Relaxed structures from a DFT study of S on W's site at the 1/2⟨111⟩ edge dislocation in W (Im-3m)

They can include metastable forms and reference structures, such as a clean host or a free molecule. Learned potentials proposed many of the starting structures, and made any amorphous part.

The defect in the dipole's cell (SW608), relaxed in PBEsol with the first 428 atoms held:
609
Lattice="39.8148 0 0 0.4843 31.2347 -2.5757 0 0 7.7272" pbc="T T T"
W 0.711 15.689 -1.291
W 3.355 15.82 -1.294
W 16.659 15.759 -1.286
W 6.01 15.929 -1.294
W 14.012 15.882 -1.284
W 8.679 15.984 -1.291
W 11.351 15.967 -1.287
W 0.592 20.234 -1.29
W 3.272 20.339 -1.292
W 16.762 20.297 -1.286
W 5.967 20.417 -1.292
W 11.377 20.444 -1.288
W 14.076 20.389 -1.286
W 8.672 20.455 -1.29
W 0.388 24.712 -1.285
W 3.152 24.807 -1.289
W 16.925 24.777 -1.291
W 5.909 24.88 -1.291
W 8.663 24.918 -1.29
W 11.415 24.911 -1.289
W 14.168 24.861 -1.289
W 22.781 28.905 -1.29
W 19.92 29.047 -1.291
W 37.164 28.962 -1.287
W 40.011 29.091 -1.287
W 3.028 29.21 -1.289
W 17.08 29.177 -1.29
W 5.849 29.31 -1.29
W 14.257 29.289 -1.29
W 8.653 29.368 -1.291
W 11.45 29.361 -1.29
W 5.374 9.097 -0.057
W 7.901 9.272 -0.063
W 0.574 0.068 -0.001
W 17.627 0.074 -0.002
W 3.426 0.197 -0.001
W 14.772 0.211 -0.003
W 6.273 0.311 -0.003
W 11.928 0.324 0
W 9.102 0.365 -0.002
W 26.237 4.12 -0.001
W 29.012 4.095 0
W 31.789 4.123 0.001
W 23.455 4.192 0
W 34.573 4.195 0
W 20.657 4.295 0.002
W 37.372 4.295 -0.003
W 0.37 4.408 -0.006
W 17.84 4.415 0.005
W 3.21 4.536 -0.01
W 14.991 4.553 0.006
W 6.105 4.687 -0.01
W 12.079 4.715 -0.001
W 9.093 4.819 0
W 23.569 8.638 -0.002
W 26.292 8.576 -0.002
W 29.019 8.553 -0.001
W 31.748 8.574 0.001
W 34.474 8.634 0.002
W 20.855 8.729 0.001
W 37.193 8.722 -0.002
W 18.154 8.838 0.008
W 39.901 8.827 -0.008
W 2.76 8.949 -0.023
W 15.489 8.968 0.026
W 10.375 9.293 0.041
W 18.364 13.384 -0.001
W 39.701 13.363 0
W 2.523 13.502 -0.004
W 15.731 13.528 0.002
W 5.157 13.643 -0.005
W 7.801 13.742 -0.004
W 13.098 13.666 0.002
W 10.452 13.753 0
W 2.43 18.047 -0.005
W 5.097 18.148 -0.005
W 15.82 18.071 0.002
W 7.779 18.21 -0.003
W 10.468 18.217 0
W 13.151 18.166 0.002
W 2.308 22.552 -0.002
W 5.031 22.632 -0.004
W 15.933 22.578 -0.001
W 7.758 22.681 -0.003
W 10.486 22.687 -0.001
W 13.212 22.651 0
W 18.875 26.91 -0.005
W 39.164 26.873 0.003
W 2.158 26.983 0
W 16.072 27.02 -0.002
W 4.952 27.076 -0.002
W 7.733 27.134 -0.003
W 10.508 27.145 -0.002
W 13.285 27.104 -0.001
W 27.611 30.897 -0.001
W 30.434 30.887 0.001
W 24.773 30.992 0
W 33.269 30.965 0
W 21.919 31.124 0
W 36.119 31.087 -0.002
W 38.972 31.217 -0.001
W 12.895 9.13 0.063
W 7.845 6.914 1.249
W 25.276 1.925 1.288
W 28.078 1.872 1.288
W 30.875 1.887 1.288
W 22.458 2.027 1.288
W 33.685 1.962 1.288
W 36.509 2.071 1.286
W 19.623 2.152 1.289
W 39.346 2.193 1.285
W 2.385 2.325 1.284
W 16.77 2.29 1.288
W 13.895 2.44 1.286
W 5.261 2.468 1.286
W 8.141 2.579 1.282
W 11.014 2.568 1.288
W 28.098 6.325 1.287
W 30.85 6.332 1.288
W 22.591 6.436 1.289
W 25.346 6.362 1.287
W 33.605 6.383 1.288
W 19.829 6.534 1.292
W 36.365 6.465 1.286
W 17.058 6.646 1.3
W 39.13 6.564 1.281
W 2.091 6.674 1.271
W 4.908 6.789 1.259
W 14.248 6.765 1.31
W 11.331 6.902 1.325
W 36.219 10.936 1.29
W 20.054 11.022 1.287
W 38.894 11.047 1.287
W 17.401 11.149 1.293
W 1.731 11.175 1.279
W 4.355 11.326 1.27
W 14.775 11.3 1.302
W 6.958 11.479 1.267
W 9.565 11.543 1.288
W 12.173 11.461 1.306
W 1.592 15.734 1.284
W 17.539 15.714 1.289
W 14.896 15.844 1.292
W 4.239 15.86 1.281
W 12.24 15.945 1.29
W 6.899 15.955 1.283
W 9.57 15.986 1.287
W 1.483 20.271 1.284
W 17.653 20.261 1.288
W 4.169 20.369 1.283
W 6.868 20.435 1.285
W 12.278 20.431 1.289
W 14.973 20.361 1.29
W 9.574 20.457 1.287
W 1.309 24.746 1.289
W 17.845 24.745 1.283
W 4.072 24.835 1.286
W 15.086 24.836 1.286
W 6.828 24.898 1.285
W 9.58 24.921 1.286
W 12.332 24.899 1.287
W 35.253 28.87 1.289
W 20.871 29.001 1.285
W 38.115 29.006 1.289
W 1.141 29.131 1.288
W 18.025 29.135 1.285
W 3.97 29.246 1.286
W 6.786 29.336 1.285
W 12.383 29.343 1.285
W 15.196 29.255 1.286
W 9.586 29.374 1.285
W 3.644 8.994 2.544
W 6.228 9.16 2.504
W 8.746 9.3 2.54
W 18.579 0.028 2.575
W 1.525 0.112 2.575
W 4.377 0.238 2.574
W 15.724 0.166 2.573
W 7.218 0.338 2.571
W 12.874 0.291 2.574
W 10.042 0.362 2.574
W 27.163 4.106 2.575
W 29.937 4.099 2.576
W 32.716 4.143 2.576
W 24.384 4.164 2.575
W 35.505 4.226 2.575
W 21.591 4.258 2.577
W 38.308 4.331 2.572
W 1.313 4.449 2.568
W 18.781 4.373 2.579
W 15.946 4.505 2.583
W 4.167 4.583 2.566
W 7.089 4.737 2.574
W 13.058 4.661 2.581
W 10.076 4.81 2.566
W 24.476 8.614 2.573
W 27.2 8.563 2.574
W 29.928 8.555 2.576
W 32.656 8.59 2.577
W 21.758 8.696 2.575
W 35.381 8.661 2.577
W 19.052 8.8 2.581
W 38.098 8.755 2.572
W 0.982 8.865 2.564
W 16.375 8.921 2.593
W 13.754 9.07 2.625
W 11.222 9.255 2.642
W 19.244 13.339 2.574
W 37.936 13.276 2.577
W 0.766 13.408 2.574
W 16.608 13.479 2.577
W 3.401 13.55 2.571
W 13.976 13.623 2.578
W 6.037 13.683 2.571
W 11.336 13.732 2.577
W 8.685 13.758 2.573
W 0.66 17.966 2.572
W 16.705 18.033 2.577
W 3.317 18.084 2.57
W 14.043 18.138 2.578
W 5.99 18.174 2.571
W 8.675 18.219 2.573
W 11.364 18.205 2.576
W 0.498 22.487 2.577
W 16.838 22.548 2.574
W 3.215 22.581 2.572
W 14.12 22.63 2.576
W 5.939 22.653 2.572
W 8.667 22.688 2.573
W 11.395 22.68 2.575
W 19.814 26.871 2.57
W 40.102 26.911 2.577
W 3.09 27.016 2.574
W 17.005 26.986 2.572
W 5.88 27.1 2.573
W 8.658 27.144 2.573
W 11.433 27.137 2.574
W 14.212 27.08 2.574
W 28.553 30.881 2.576
W 31.377 30.904 2.578
W 25.72 30.953 2.575
W 34.218 31.004 2.575
W 22.871 31.078 2.576
W 37.07 31.13 2.574
W 20.015 31.216 2.575
W 3.022 6.712 3.841
W 5.87 6.835 3.829
W 5.223 11.382 3.842
W 7.826 11.514 3.846
W 26.212 1.9 3.864
W 29.01 1.869 3.864
W 31.81 1.906 3.864
W 23.399 1.989 3.863
W 34.625 1.996 3.863
W 20.57 2.109 3.864
W 37.454 2.111 3.861
W 0.48 2.236 3.86
W 17.724 2.243 3.864
W 3.342 2.372 3.86
W 14.856 2.39 3.862
W 6.223 2.512 3.862
W 11.973 2.532 3.86
W 9.099 2.584 3.859
W 26.263 6.345 3.862
W 29.015 6.322 3.863
W 31.768 6.345 3.864
W 23.51 6.408 3.863
W 34.524 6.407 3.863
W 20.75 6.499 3.866
W 37.286 6.497 3.86
W 0.238 6.599 3.854
W 17.984 6.607 3.872
W 15.193 6.724 3.884
W 8.96 6.919 3.85
W 12.319 6.864 3.899
W 20.943 10.983 3.861
W 37.113 10.971 3.865
W 18.283 11.105 3.866
W 39.78 11.088 3.86
W 2.609 11.222 3.852
W 15.648 11.246 3.874
W 13.041 11.413 3.883
W 10.437 11.53 3.874
W 39.646 15.643 3.862
W 18.419 15.668 3.863
W 2.473 15.778 3.858
W 15.778 15.802 3.867
W 5.124 15.897 3.857
W 13.127 15.916 3.867
W 7.788 15.974 3.86
W 10.46 15.981 3.864
W 2.377 20.306 3.859
W 15.868 20.331 3.865
W 5.068 20.395 3.859
W 7.77 20.447 3.861
W 13.178 20.412 3.865
W 10.476 20.453 3.863
W 18.767 24.71 3.857
W 39.28 24.678 3.868
W 2.231 24.778 3.863
W 16.005 24.808 3.861
W 4.99 24.859 3.861
W 7.746 24.911 3.861
W 10.498 24.919 3.862
W 13.25 24.882 3.862
W 36.209 28.917 3.865
W 21.824 28.954 3.861
W 39.063 29.049 3.864
W 18.971 29.092 3.86
W 2.086 29.171 3.863
W 16.137 29.217 3.861
W 4.91 29.28 3.861
W 13.319 29.319 3.861
W 7.72 29.356 3.861
W 10.518 29.371 3.861
W 16.676 0.12 5.149
W 5.325 0.277 5.149
W 13.822 0.253 5.149
W 8.161 0.356 5.148
W 36.438 4.259 5.149
W 39.246 4.369 5.146
W 2.259 4.491 5.142
W 5.133 4.634 5.141
W 11.078 4.768 5.137
W 25.384 8.593 5.149
W 39.001 8.79 5.146
W 1.873 8.905 5.135
W 4.513 9.043 5.108
W 7.064 9.223 5.073
W 20.125 13.295 5.148
W 1.645 13.455 5.149
W 4.278 13.598 5.146
W 6.918 13.717 5.147
W 1.544 18.008 5.147
W 4.206 18.118 5.146
W 6.884 18.195 5.147
W 17.742 22.515 5.148
W 4.122 22.608 5.147
W 6.848 22.669 5.148
W 20.755 26.829 5.144
W 17.939 26.949 5.147
W 6.806 27.119 5.148
W 9.583 27.148 5.149
W 15.141 27.052 5.149
W 39.438 0.025 5.15
W 2.475 0.155 5.151
W 10.984 0.347 5.151
W 25.311 4.14 5.151
W 28.088 4.098 5.151
W 30.863 4.108 5.152
W 22.524 4.224 5.152
W 33.644 4.167 5.151
W 19.72 4.334 5.154
W 16.896 4.459 5.158
W 14.028 4.606 5.156
W 8.095 4.783 5.159
W 28.11 8.556 5.15
W 30.838 8.562 5.152
W 33.565 8.611 5.153
W 22.663 8.666 5.15
W 36.287 8.69 5.151
W 19.952 8.763 5.154
W 17.263 8.878 5.163
W 14.616 9.017 5.187
W 12.057 9.2 5.225
W 9.556 9.3 5.156
W 38.819 13.319 5.152
W 17.486 13.431 5.151
W 14.854 13.577 5.154
W 12.218 13.703 5.154
W 9.568 13.762 5.15
W 17.589 17.992 5.153
W 14.932 18.106 5.154
W 9.572 18.221 5.15
W 12.259 18.189 5.153
W 1.403 22.52 5.151
W 15.027 22.606 5.151
W 9.577 22.69 5.15
W 12.304 22.668 5.151
W 38.225 26.834 5.155
W 1.223 26.947 5.152
W 4.022 27.047 5.15
W 12.358 27.123 5.15
W 26.667 30.92 5.15
W 29.493 30.878 5.151
W 32.322 30.931 5.152
W 23.822 31.034 5.152
W 35.168 31.045 5.15
W 20.968 31.17 5.151
W 38.021 31.173 5.15
W 27.145 1.883 6.44
W 29.943 1.875 6.44
W 32.746 1.932 6.439
W 24.338 1.955 6.439
W 35.567 2.032 6.438
W 21.515 2.067 6.44
W 18.675 2.197 6.44
W 38.399 2.151 6.436
W 1.431 2.28 6.436
W 15.814 2.339 6.439
W 4.301 2.42 6.437
W 12.933 2.49 6.436
W 7.182 2.55 6.436
W 10.057 2.582 6.439
W 27.181 6.332 6.438
W 29.933 6.325 6.439
W 24.428 6.383 6.439
W 32.686 6.362 6.44
W 35.444 6.435 6.438
W 21.671 6.467 6.441
W 38.208 6.53 6.435
W 1.163 6.636 6.426
W 18.907 6.569 6.446
W 3.961 6.749 6.413
W 6.849 6.882 6.393
W 21.835 10.947 6.436
W 38.005 11.008 6.439
W 0.849 11.131 6.433
W 19.167 11.063 6.44
W 16.523 11.196 6.447
W 3.483 11.273 6.424
W 6.089 11.435 6.417
W 8.694 11.537 6.429
W 16.128 6.685 6.456
W 13.293 6.811 6.466
W 10.273 6.922 6.451
W 13.906 11.357 6.457
W 11.304 11.501 6.455
W 19.3 15.623 -1.289
W 27.287 19.725 -1.255
W 29.883 19.706 -1.314
W 32.479 19.812 -1.283
W 24.7 19.888 -1.302
W 22.083 20.048 -1.3
W 35.096 19.968 -1.277
W 37.739 20.111 -1.285
W 19.434 20.181 -1.29
W 28.316 24.305 -1.302
W 25.302 24.431 -1.32
W 31.746 24.362 -1.25
W 34.631 24.491 -1.265
W 22.47 24.556 -1.306
W 37.43 24.603 -1.278
W 19.691 24.673 -1.297
W 28.538 28.66 -1.289
W 31.412 28.692 -1.288
W 25.661 28.755 -1.286
W 34.293 28.82 -1.288
W 26.545 22.057 -0.095
W 29.024 13.025 0
W 31.713 13.047 0.002
W 23.665 13.14 -0.003
W 26.337 13.054 -0.002
W 34.389 13.127 0.002
W 37.051 13.236 0.002
W 21.008 13.254 -0.003
W 26.379 17.534 0.007
W 29.028 17.483 0
W 31.68 17.519 -0.007
W 34.312 17.648 0.001
W 23.749 17.67 -0.002
W 21.117 17.815 -0.001
W 36.945 17.79 0.001
W 18.475 17.95 0.001
W 39.59 17.924 -0.002
W 29.04 21.921 -0.008
W 23.985 22.226 -0.041
W 34.078 22.198 0.045
W 36.718 22.334 0.015
W 21.339 22.364 -0.014
W 39.408 22.45 0.004
W 18.647 22.479 -0.005
W 27.517 26.474 0.013
W 30.499 26.458 -0.014
W 24.569 26.638 -0.007
W 33.46 26.608 0.008
W 36.335 26.75 0.007
W 21.701 26.784 -0.008
W 31.528 22.034 0.096
W 25.418 10.833 1.284
W 28.121 10.789 1.287
W 30.826 10.796 1.288
W 33.529 10.847 1.291
W 22.728 10.914 1.284
W 25.476 15.331 1.283
W 28.135 15.254 1.282
W 30.801 15.28 1.297
W 22.823 15.446 1.285
W 33.467 15.352 1.293
W 36.119 15.468 1.29
W 20.181 15.578 1.287
W 38.764 15.6 1.287
W 28.179 19.714 1.316
W 30.778 19.712 1.251
W 25.584 19.834 1.282
W 33.365 19.862 1.303
W 22.966 19.996 1.277
W 35.979 20.02 1.301
W 20.321 20.139 1.284
W 38.626 20.153 1.289
W 29.632 24.31 1.295
W 26.277 24.382 1.256
W 32.726 24.406 1.324
W 23.407 24.518 1.267
W 35.57 24.528 1.308
W 20.614 24.635 1.278
W 38.355 24.641 1.296
W 26.623 28.712 1.289
W 29.497 28.657 1.29
W 32.373 28.731 1.286
W 23.74 28.853 1.288
W 27.365 22.045 2.46
W 24.845 22.173 2.52
W 27.232 13.036 2.574
W 29.92 13.025 2.577
W 24.554 13.107 2.573
W 32.604 13.071 2.575
W 21.892 13.214 2.573
W 35.278 13.16 2.577
W 27.265 17.484 2.575
W 29.902 17.483 2.573
W 24.63 17.626 2.577
W 32.538 17.57 2.578
W 35.18 17.696 2.579
W 21.998 17.771 2.576
W 37.824 17.835 2.576
W 19.357 17.906 2.577
W 29.842 21.921 2.619
W 34.94 22.243 2.609
W 22.226 22.316 2.559
W 19.548 22.442 2.569
W 37.608 22.375 2.586
W 28.519 26.431 2.582
W 31.504 26.506 2.572
W 25.54 26.581 2.571
W 22.651 26.738 2.568
W 34.426 26.658 2.583
W 37.281 26.792 2.582
W 32.347 22.072 2.656
S 29.027 19.984 3.834
W 24.35 24.476 3.843
W 21.541 24.596 3.85
W 26.317 10.813 3.862
W 29.022 10.787 3.863
W 31.728 10.808 3.864
W 23.624 10.884 3.86
W 34.426 10.876 3.866
W 26.355 15.291 3.861
W 29.027 15.257 3.863
W 31.699 15.281 3.866
W 23.704 15.404 3.86
W 34.354 15.386 3.866
W 21.061 15.534 3.862
W 37.002 15.512 3.864
W 26.524 19.78 3.85
W 31.537 19.761 3.876
W 23.86 19.941 3.85
W 34.201 19.914 3.878
W 21.21 20.094 3.858
W 36.851 20.066 3.87
W 18.549 20.221 3.863
W 39.511 20.194 3.863
W 27.274 24.35 3.85
W 30.736 24.336 3.87
W 33.683 24.45 3.887
W 36.502 24.566 3.879
W 27.582 28.675 3.862
W 30.453 28.663 3.867
W 24.7 28.804 3.864
W 33.334 28.775 3.863
W 28.129 13.028 5.15
W 22.777 13.175 5.149
W 25.52 17.587 5.149
W 33.429 17.605 5.149
W 22.881 17.72 5.148
W 38.707 17.88 5.15
W 28.23 21.924 5.093
W 25.722 22.104 5.077
W 23.119 22.272 5.121
W 20.447 22.404 5.142
W 29.501 26.42 5.149
W 23.605 26.69 5.145
W 30.817 13.031 5.153
W 25.447 13.081 5.152
W 33.499 13.096 5.153
W 36.166 13.198 5.153
W 28.154 17.487 5.154
W 30.79 17.476 5.153
W 36.064 17.746 5.151
W 20.238 17.861 5.151
W 33.219 22.145 5.213
W 35.83 22.287 5.17
W 38.507 22.413 5.157
W 26.517 26.53 5.153
W 32.486 26.554 5.156
W 35.383 26.704 5.159
W 30.701 22.026 5.261
W 27.219 10.799 6.438
W 29.923 10.788 6.439
W 32.629 10.827 6.442
W 24.519 10.854 6.435
W 35.324 10.904 6.442
W 27.252 15.288 6.43
W 29.918 15.25 6.446
W 32.579 15.317 6.444
W 24.589 15.368 6.434
W 35.236 15.426 6.441
W 21.942 15.489 6.436
W 37.882 15.555 6.44
